Relaxed crystal structures

Pt2Ge3 (Pnma), relaxed in OFR2:
{"group": "Pnma", "cell": {"a": 16.31, "b": 3.445, "c": 6.177}, "sites": [["Pt", "4c", 0.0069, 0.25, 0.1966], ["Pt", "4c", 0.3293, 0.25, 0.2095], ["Ge", "4c", 0.0712, 0.25, 0.5626], ["Ge", "4c", 0.2682, 0.25, 0.8418], ["Ge", "4c", 0.3883, 0.25, 0.5897]]}
